Relaxed structures from a DFT study of H2O2 adsorbed on bare RuAl(110)

They can include metastable forms and reference structures, such as a clean host or a free molecule. Learned potentials proposed many of the starting structures, and made any amorphous part.

A slab (Al32H2O2Ru32), relaxed in r2SCAN+rVV10 with the first 32 atoms held:
68
Lattice="11.9071 0 0 -5.9535 8.4196 0 0 0 23" pbc="T T F"
Al 1.488 0 5
Al 4.465 0 5
Al 7.442 0 5
Al 10.419 0 5
Ru 0 2.105 5
Ru 2.977 2.105 5
Ru 5.954 2.105 5
Ru 8.93 2.105 5
Al -1.488 4.21 5
Al 1.488 4.21 5
Al 4.465 4.21 5
Al 7.442 4.21 5
Ru -2.977 6.315 5
Ru 0 6.315 5
Ru 2.977 6.315 5
Ru 5.954 6.315 5
Ru 0 0 7.105
Ru 2.977 0 7.105
Ru 5.954 0 7.105
Ru 8.93 0 7.105
Al -1.488 2.105 7.105
Al 1.488 2.105 7.105
Al 4.465 2.105 7.105
Al 7.442 2.105 7.105
Ru -2.977 4.21 7.105
Ru 0 4.21 7.105
Ru 2.977 4.21 7.105
Ru 5.954 4.21 7.105
Al -4.465 6.315 7.105
Al -1.488 6.315 7.105
Al 1.488 6.315 7.105
Al 4.465 6.315 7.105
Al 1.474 0 9.182
Al 4.479 0 9.213
Al 7.431 0 9.213
Al 10.43 -0.001 9.189
Ru 0 2.111 9.189
Ru 2.972 2.099 9.192
Ru 5.953 2.097 9.195
Ru 8.936 2.099 9.188
Al -1.493 4.214 9.185
Al 1.493 4.214 9.188
Al 4.461 4.205 9.187
Al 7.447 4.205 9.188
Ru -2.981 6.319 9.191
Ru 0 6.322 9.197
Ru 2.982 6.32 9.191
Ru 5.954 6.309 9.19
Ru 2.938 0.009 11.266
Al -1.482 2.108 11.285
Al 1.477 2.121 11.289
Al 4.458 2.097 11.276
Al 7.454 2.103 11.262
Ru -2.973 4.211 11.292
Ru -0.008 4.219 11.275
Ru 2.979 4.211 11.289
Ru 5.954 4.202 11.276
Al -1.501 6.331 11.276
Al 1.498 6.314 11.277
Al 4.474 6.308 11.289
Al 7.436 6.305 11.288
Ru -5.949 8.419 11.301
Ru 3.006 8.418 11.275
Ru 5.964 0.003 11.401
H 4.194 0.227 13.579
O 0.101 8.303 13.616
H 6.551 0.657 13.923
O 4.786 0.062 14.346

A slab (Al32H2O2Ru32), relaxed in r2SCAN+rVV10 with the first 32 atoms held:
68
Lattice="11.9071 0 0 -5.9535 8.4196 0 0 0 23" pbc="T T F"
Al 1.488 0 5
Al 4.465 0 5
Al 7.442 0 5
Al 10.419 0 5
Ru 0 2.105 5
Ru 2.977 2.105 5
Ru 5.954 2.105 5
Ru 8.93 2.105 5
Al -1.488 4.21 5
Al 1.488 4.21 5
Al 4.465 4.21 5
Al 7.442 4.21 5
Ru -2.977 6.315 5
Ru 0 6.315 5
Ru 2.977 6.315 5
Ru 5.954 6.315 5
Ru 0 0 7.105
Ru 2.977 0 7.105
Ru 5.954 0 7.105
Ru 8.93 0 7.105
Al -1.488 2.105 7.105
Al 1.488 2.105 7.105
Al 4.465 2.105 7.105
Al 7.442 2.105 7.105
Ru -2.977 4.21 7.105
Ru 0 4.21 7.105
Ru 2.977 4.21 7.105
Ru 5.954 4.21 7.105
Al -4.465 6.315 7.105
Al -1.488 6.315 7.105
Al 1.488 6.315 7.105
Al 4.465 6.315 7.105
Al 4.45 0.007 9.186
Al 7.434 0.006 9.179
Ru 2.966 2.107 9.215
Ru 5.954 2.105 9.19
Ru 8.941 2.103 9.215
Al -1.486 4.219 9.194
Al 1.472 4.227 9.191
Al 4.473 4.204 9.178
Al 7.457 4.203 9.186
Ru -2.977 6.315 9.177
Ru 0.001 6.326 9.179
Ru 2.977 6.315 9.187
Ru 5.953 6.303 9.178
Al -4.467 8.41 9.194
Al 4.481 8.402 9.191
Ru 0 2.105 9.255
Al 7.475 6.224 11.226
Al -1.521 6.406 11.226
Ru 5.933 0.026 11.276
Al 10.39 1.863 11.29
Al 4.454 2.144 11.287
Al 7.453 2.066 11.287
Al 1.518 2.347 11.29
Ru -2.933 4.231 11.322
Ru 5.974 4.184 11.276
Ru -0.068 4.308 11.324
Ru 3.012 4.321 11.268
Al 1.411 6.312 11.289
Al 4.543 6.318 11.289
Ru -5.885 8.321 11.324
Ru 2.941 8.308 11.268
Ru -3.021 8.399 11.322
O 1.443 1.079 12.602
O -1.442 3.131 12.602
H 1.511 1.13 13.559
H -1.51 3.079 13.559

A slab (Al32H2O2Ru32), relaxed in rev-vdW-DF2 with the first 32 atoms held:
68
Lattice="11.9714 0 0 -5.9857 8.465 0 0 0 23.1242" pbc="T T F"
Al 1.496 0 5.027
Al 4.489 0 5.027
Al 7.482 0 5.027
Al 10.475 0 5.027
Ru 0 2.116 5.027
Ru 2.993 2.116 5.027
Ru 5.986 2.116 5.027
Ru 8.978 2.116 5.027
Al -1.496 4.233 5.027
Al 1.496 4.233 5.027
Al 4.489 4.233 5.027
Al 7.482 4.233 5.027
Ru -2.993 6.349 5.027
Ru 0 6.349 5.027
Ru 2.993 6.349 5.027
Ru 5.986 6.349 5.027
Ru 0 0 7.143
Ru 2.993 0 7.143
Ru 5.986 0 7.143
Ru 8.978 0 7.143
Al -1.496 2.116 7.143
Al 1.496 2.116 7.143
Al 4.489 2.116 7.143
Al 7.482 2.116 7.143
Ru -2.993 4.233 7.143
Ru 0 4.233 7.143
Ru 2.993 4.233 7.143
Ru 5.986 4.233 7.143
Al -4.489 6.349 7.143
Al -1.496 6.349 7.143
Al 1.496 6.349 7.143
Al 4.489 6.349 7.143
Al 1.484 0 9.224
Al 10.484 0 9.231
Ru 0 2.121 9.239
Ru 2.989 2.111 9.241
Ru 5.985 2.106 9.243
Ru 8.984 2.111 9.237
Al -1.5 4.237 9.228
Al 1.5 4.237 9.23
Al 4.486 4.228 9.229
Al 7.486 4.227 9.23
Ru 5.986 6.344 9.24
Ru -2.997 6.352 9.24
Ru 0 6.358 9.245
Ru 2.998 6.354 9.241
Al 7.471 0 9.258
Al -1.483 8.464 9.256
Ru 0.004 0 11.338
Ru 2.958 0.007 11.313
Ru 9.007 0.001 11.321
Al 7.492 2.117 11.342
Ru -2.99 4.234 11.333
Ru -0.006 4.24 11.316
Ru 2.996 4.234 11.329
Ru 5.987 4.228 11.318
Ru 5.994 0.002 11.445
Al -1.491 2.121 11.369
Al 1.488 2.13 11.373
Al 4.483 2.112 11.356
Al 1.506 6.347 11.358
Al 4.496 6.344 11.373
Al 7.478 6.341 11.372
Al -1.508 6.36 11.354
H 4.197 0.175 13.65
O 0.108 8.324 13.646
H 6.605 0.627 13.979
O 4.809 0.046 14.424

A slab (Al32H2O2Ru32), relaxed in vdW-DF2 with the first 32 atoms held:
68
Lattice="12.2309 0 0 -6.1155 8.6486 0 0 0 23.6256" pbc="T T F"
Al 1.528 0 5.136
Al 4.586 0 5.136
Al 7.644 0 5.136
Al 10.702 0 5.136
Ru 0 2.162 5.136
Ru 3.058 2.162 5.136
Ru 6.116 2.162 5.136
Ru 9.173 2.162 5.136
Al -1.529 4.324 5.136
Al 1.529 4.324 5.136
Al 4.586 4.324 5.136
Al 7.644 4.324 5.136
Ru -3.058 6.487 5.136
Ru 0 6.487 5.136
Ru 3.058 6.487 5.136
Ru 6.116 6.487 5.136
Ru 0 0 7.298
Ru 3.058 0 7.298
Ru 6.116 0 7.298
Ru 9.173 0 7.298
Al -1.528 2.162 7.298
Al 1.529 2.162 7.298
Al 4.586 2.162 7.298
Al 7.644 2.162 7.298
Ru -3.058 4.324 7.298
Ru 0 4.324 7.298
Ru 3.058 4.324 7.298
Ru 6.116 4.324 7.298
Al -4.586 6.487 7.298
Al -1.528 6.487 7.298
Al 1.529 6.487 7.298
Al 4.586 6.487 7.298
Al 7.607 0.009 9.442
Al 10.711 0.002 9.425
Ru 0.001 2.164 9.436
Ru 9.178 2.162 9.411
Al -1.537 4.326 9.413
Al 1.539 4.315 9.415
Al 4.576 4.334 9.415
Al 7.652 4.323 9.413
Ru -3.062 6.487 9.411
Ru 6.115 6.486 9.436
Al -4.595 8.647 9.425
Al -1.491 8.64 9.442
Ru 3.062 2.147 9.458
Ru 6.089 2.172 9.5
Ru 0.027 6.478 9.501
Ru 3.054 6.502 9.458
Ru 9.168 0.04 11.53
Al 7.672 2.213 11.539
Ru -0.013 4.214 11.542
Ru 6.129 4.436 11.542
Al -1.557 6.436 11.539
Ru -3.052 8.608 11.53
Ru 0 0.001 11.574
Al 1.558 2.123 11.624
Al 10.676 2.126 11.62
Ru -3.058 4.325 11.57
Ru 3.057 4.326 11.559
Al -4.561 6.524 11.619
Al 4.558 6.526 11.624
Ru 6.116 0.001 11.651
Al 4.598 2.266 11.707
Al 1.516 6.386 11.708
O 5.354 1.558 13.229
O 0.757 7.091 13.231
H 4.832 1.158 13.944
H 1.276 7.488 13.949

A slab (Al32H2O2Ru32), relaxed in RPBE with the first 32 atoms held:
68
Lattice="12.0857 0 0 -6.0428 8.5458 0 0 0 23.345" pbc="T T F"
Al 1.51 0 5.075
Al 4.532 0 5.075
Al 7.554 0 5.075
Al 10.575 0 5.075
Ru 0 2.137 5.075
Ru 3.022 2.137 5.075
Ru 6.043 2.137 5.075
Ru 9.064 2.137 5.075
Al -1.51 4.273 5.075
Al 1.51 4.273 5.075
Al 4.532 4.273 5.075
Al 7.554 4.273 5.075
Ru -3.022 6.41 5.075
Ru 0 6.41 5.075
Ru 3.022 6.41 5.075
Ru 6.043 6.41 5.075
Ru 0 0 7.212
Ru 3.022 0 7.212
Ru 6.043 0 7.212
Ru 9.064 0 7.212
Al -1.51 2.137 7.212
Al 1.51 2.137 7.212
Al 4.532 2.137 7.212
Al 7.554 2.137 7.212
Ru -3.022 4.273 7.212
Ru 0 4.273 7.212
Ru 3.022 4.273 7.212
Ru 6.043 4.273 7.212
Al -4.532 6.41 7.212
Al -1.51 6.41 7.212
Al 1.51 6.41 7.212
Al 4.532 6.41 7.212
Al 1.499 0 9.32
Al 10.585 0 9.324
Ru 0 2.142 9.321
Ru 3.018 2.13 9.323
Ru 6.042 2.13 9.326
Ru 9.069 2.131 9.319
Al -1.516 4.277 9.323
Al 1.516 4.277 9.325
Al 4.528 4.269 9.324
Al 7.559 4.269 9.325
Ru -3.025 6.415 9.322
Ru 0 6.415 9.329
Ru 3.025 6.416 9.322
Ru 6.043 6.404 9.322
Al 4.548 -0.001 9.352
Al 7.539 0.001 9.354
Ru 2.99 0.008 11.429
Ru 9.093 0.002 11.434
Al 4.528 2.131 11.445
Al 7.563 2.137 11.43
Ru -3.018 4.276 11.45
Ru -0.005 4.28 11.433
Ru 3.024 4.274 11.446
Ru 6.045 4.271 11.434
Al -1.52 6.423 11.443
Al 1.52 6.41 11.444
Ru 0.003 0 11.455
Al -1.505 2.141 11.452
Al 1.502 2.149 11.456
Al 4.538 6.405 11.456
Al 7.55 6.404 11.454
Ru 6.052 0.002 11.567
O 0.19 8.408 13.863
H 4.377 0.341 13.989
H 6.8 0.616 14.117
O 5.017 0.156 14.716

A slab (Al32H2O2Ru32), relaxed in rev-vdW-DF2 with the first 32 atoms held:
68
Lattice="11.9714 0 0 -5.9857 8.465 0 0 0 23.1242" pbc="T T F"
Al 1.496 0 5.027
Al 4.489 0 5.027
Al 7.482 0 5.027
Al 10.475 0 5.027
Ru 0 2.116 5.027
Ru 2.993 2.116 5.027
Ru 5.986 2.116 5.027
Ru 8.978 2.116 5.027
Al -1.496 4.233 5.027
Al 1.496 4.233 5.027
Al 4.489 4.233 5.027
Al 7.482 4.233 5.027
Ru -2.993 6.349 5.027
Ru 0 6.349 5.027
Ru 2.993 6.349 5.027
Ru 5.986 6.349 5.027
Ru 0 0 7.143
Ru 2.993 0 7.143
Ru 5.986 0 7.143
Ru 8.978 0 7.143
Al -1.496 2.116 7.143
Al 1.496 2.116 7.143
Al 4.489 2.116 7.143
Al 7.482 2.116 7.143
Ru -2.993 4.233 7.143
Ru 0 4.233 7.143
Ru 2.993 4.233 7.143
Ru 5.986 4.233 7.143
Al -4.489 6.349 7.143
Al -1.496 6.349 7.143
Al 1.496 6.349 7.143
Al 4.489 6.349 7.143
Al 4.473 0.004 9.234
Al 7.475 0.007 9.215
Ru 5.986 2.116 9.241
Al -1.495 4.244 9.232
Al 4.496 4.226 9.214
Al 7.498 4.229 9.234
Al 1.482 4.251 9.24
Ru -2.993 6.349 9.227
Ru 2.993 6.349 9.236
Ru 5.983 6.338 9.229
Ru 0.003 6.36 9.23
Al 4.504 8.447 9.24
Al -4.491 8.454 9.232
Ru 0 2.116 9.303
Ru 2.982 2.117 9.265
Ru 8.989 2.116 9.265
Ru 5.987 0.028 11.316
Ru 5.984 4.204 11.316
Ru 3.051 4.338 11.311
Al 7.513 6.242 11.31
Al -1.527 6.456 11.31
Ru 2.935 8.36 11.311
Al 10.45 1.854 11.368
Al 4.476 2.131 11.37
Al 7.496 2.102 11.37
Al 1.521 2.379 11.368
Ru -2.933 4.259 11.359
Ru -0.084 4.334 11.362
Al 1.424 6.325 11.375
Al 4.561 6.373 11.375
Ru -5.901 8.364 11.362
Ru -3.052 8.439 11.359
O 1.459 1.088 12.679
O -1.458 3.145 12.679
H 1.517 1.127 13.648
H -1.517 3.105 13.648

A slab (Al32H2O2Ru32), relaxed in vdW-DF2 with the first 32 atoms held:
68
Lattice="12.2309 0 0 -6.1155 8.6486 0 0 0 23.6256" pbc="T T F"
Al 1.528 0 5.136
Al 4.586 0 5.136
Al 7.644 0 5.136
Al 10.702 0 5.136
Ru 0 2.162 5.136
Ru 3.058 2.162 5.136
Ru 6.116 2.162 5.136
Ru 9.173 2.162 5.136
Al -1.529 4.324 5.136
Al 1.529 4.324 5.136
Al 4.586 4.324 5.136
Al 7.644 4.324 5.136
Ru -3.058 6.487 5.136
Ru 0 6.487 5.136
Ru 3.058 6.487 5.136
Ru 6.116 6.487 5.136
Ru 0 0 7.298
Ru 3.058 0 7.298
Ru 6.116 0 7.298
Ru 9.173 0 7.298
Al -1.528 2.162 7.298
Al 1.529 2.162 7.298
Al 4.586 2.162 7.298
Al 7.644 2.162 7.298
Ru -3.058 4.324 7.298
Ru 0 4.324 7.298
Ru 3.058 4.324 7.298
Ru 6.116 4.324 7.298
Al -4.586 6.487 7.298
Al -1.528 6.487 7.298
Al 1.529 6.487 7.298
Al 4.586 6.487 7.298
Al 4.568 0.004 9.43
Al 7.637 0.01 9.411
Ru 6.115 2.162 9.429
Al -1.527 4.336 9.432
Al 1.51 4.348 9.436
Al 4.595 4.314 9.411
Al 7.663 4.32 9.43
Ru -3.058 6.487 9.417
Ru 0.003 6.502 9.422
Ru 3.058 6.487 9.426
Ru 6.112 6.471 9.422
Al -4.589 8.637 9.432
Al 4.606 8.625 9.436
Ru 0 2.162 9.531
Ru 3.042 2.161 9.475
Ru 9.189 2.163 9.475
Al 7.681 6.377 11.541
Al -1.565 6.596 11.541
Ru 6.109 0.033 11.565
Al 10.67 1.833 11.622
Al 7.651 2.134 11.601
Al 4.58 2.19 11.601
Al 1.561 2.492 11.622
Ru 6.122 4.292 11.565
Ru -3.017 4.368 11.605
Ru -0.084 4.461 11.611
Ru 3.126 4.454 11.558
Al 1.445 6.465 11.62
Al 4.671 6.508 11.62
Ru 2.99 8.519 11.558
Ru 6.2 8.512 11.611
Ru -3.099 8.605 11.605
O 1.492 1.201 12.933
O -1.492 3.124 12.933
H 1.558 1.292 13.896
H -1.557 3.032 13.896

A slab (Al32H2O2Ru32), relaxed in RPBE with the first 32 atoms held:
68
Lattice="12.0857 0 0 -6.0428 8.5458 0 0 0 23.345" pbc="T T F"
Al 1.51 0 5.075
Al 4.532 0 5.075
Al 7.554 0 5.075
Al 10.575 0 5.075
Ru 0 2.137 5.075
Ru 3.022 2.137 5.075
Ru 6.043 2.137 5.075
Ru 9.064 2.137 5.075
Al -1.51 4.273 5.075
Al 1.51 4.273 5.075
Al 4.532 4.273 5.075
Al 7.554 4.273 5.075
Ru -3.022 6.41 5.075
Ru 0 6.41 5.075
Ru 3.022 6.41 5.075
Ru 6.043 6.41 5.075
Ru 0 0 7.212
Ru 3.022 0 7.212
Ru 6.043 0 7.212
Ru 9.064 0 7.212
Al -1.51 2.137 7.212
Al 1.51 2.137 7.212
Al 4.532 2.137 7.212
Al 7.554 2.137 7.212
Ru -3.022 4.273 7.212
Ru 0 4.273 7.212
Ru 3.022 4.273 7.212
Ru 6.043 4.273 7.212
Al -4.532 6.41 7.212
Al -1.51 6.41 7.212
Al 1.51 6.41 7.212
Al 4.532 6.41 7.212
Al 4.516 0.004 9.328
Al 7.548 0.007 9.308
Ru 3.008 2.136 9.35
Ru 6.043 2.136 9.322
Ru 9.078 2.136 9.35
Al -1.509 4.285 9.325
Al 1.495 4.291 9.335
Al 4.538 4.266 9.308
Al 7.57 4.269 9.328
Ru -3.021 6.41 9.307
Ru 0.003 6.42 9.312
Ru 3.021 6.409 9.319
Ru 6.04 6.399 9.311
Al -4.534 8.534 9.325
Al 4.548 8.528 9.335
Ru 0 2.136 9.393
Ru 6.048 0.025 11.432
Ru 6.038 4.248 11.432
Ru 3.079 4.369 11.428
Al 7.584 6.304 11.393
Al -1.541 6.515 11.393
Ru 2.964 8.449 11.428
Al 10.551 1.89 11.471
Al 4.524 2.147 11.451
Al 7.562 2.126 11.451
Al 1.534 2.384 11.471
Ru -2.961 4.303 11.473
Ru -0.085 4.377 11.476
Al 1.446 6.384 11.452
Al 4.597 6.435 11.452
Ru -5.958 8.442 11.476
Ru -3.082 8.516 11.473
O 1.471 1.125 12.833
O -1.47 3.148 12.833
H 1.534 1.207 13.797
H -1.534 3.065 13.797
